Relaxed point defects in Ni3Pt2 (P-1)

Each is one defect in a periodic cell, named by the atoms that it adds and removes. Nearby atoms may have rearranged, and its site needn't be the most stable one. Unless it was free, the lattice is the bulk crystal's, which may come from another functional.

One Pt vacancy (Ni36Pt23, net moment 38.4 μB), relaxed in r2SCAN:
59
Lattice="6.7953 3.4491 5.5366 -6.8026 3.4648 5.56 5.406 -6.6808 5.5264" pbc="T T T"
Pt 0.386 -0.601 1.229
Ni 1.186 -1.77 3.313
Ni 0.395 0.89 3.328
Pt 3.435 -0.998 4.317
Ni 2.63 1.52 4.348
Ni 4.215 -3.561 4.356
Ni -1.813 1.505 4.409
Pt 1.905 -2.887 5.52
Pt -4.166 2.149 5.519
Pt 4.866 2.158 5.522
Pt 5.745 -0.306 5.565
Pt 1.171 -0.148 5.573
Ni 5.02 -4.734 6.721
Ni -1.063 0.379 6.712
Ni 3.413 0.359 6.72
Pt -1.804 2.825 6.729
Pt 2.547 2.823 6.724
Pt -0.321 -2.159 6.781
Pt 4.192 -2.18 6.783
Ni 2.761 -4.102 7.767
Ni 7.273 -4.102 7.764
Ni 1.935 -1.4 7.792
Ni 6.474 -1.439 7.796
Ni -3.351 1.009 7.794
Ni 1.142 1.018 7.789
Ni 5.705 0.992 7.787
Ni -4.121 3.642 7.78
Ni 0.386 3.617 7.777
Ni 4.898 3.622 7.77
Ni 0.506 -3.4 8.828
Ni 5.053 -3.442 8.848
Ni 9.569 -3.431 8.817
Ni 8.735 -0.757 8.85
Ni -1.09 1.678 8.844
Ni 3.448 1.684 8.839
Ni 2.66 4.29 8.826
Ni -0.323 -0.731 8.861
Ni 4.226 -0.742 8.853
Ni -1.846 4.292 8.85
Pt 2.808 -2.673 9.839
Pt 7.278 -2.709 9.851
Ni 1.959 -0.104 9.906
Ni 6.483 -0.118 9.905
Pt 1.189 2.443 9.87
Pt 5.744 2.475 9.855
Ni 0.388 4.965 9.909
Pt 5.08 -1.982 11.092
Pt 0.539 -1.922 11.097
Pt 9.573 -1.919 11.094
Pt -0.356 0.545 11.075
Pt 4.195 0.525 11.057
Pt 3.491 3.13 11.121
Ni 7.275 -1.292 12.228
Ni 2.776 -1.29 12.261
Pt 1.933 1.262 12.335
Ni 1.182 3.807 12.276
Ni 5.024 -0.64 13.3
Ni 4.19 2.013 13.336
Pt 5.026 0.811 15.384
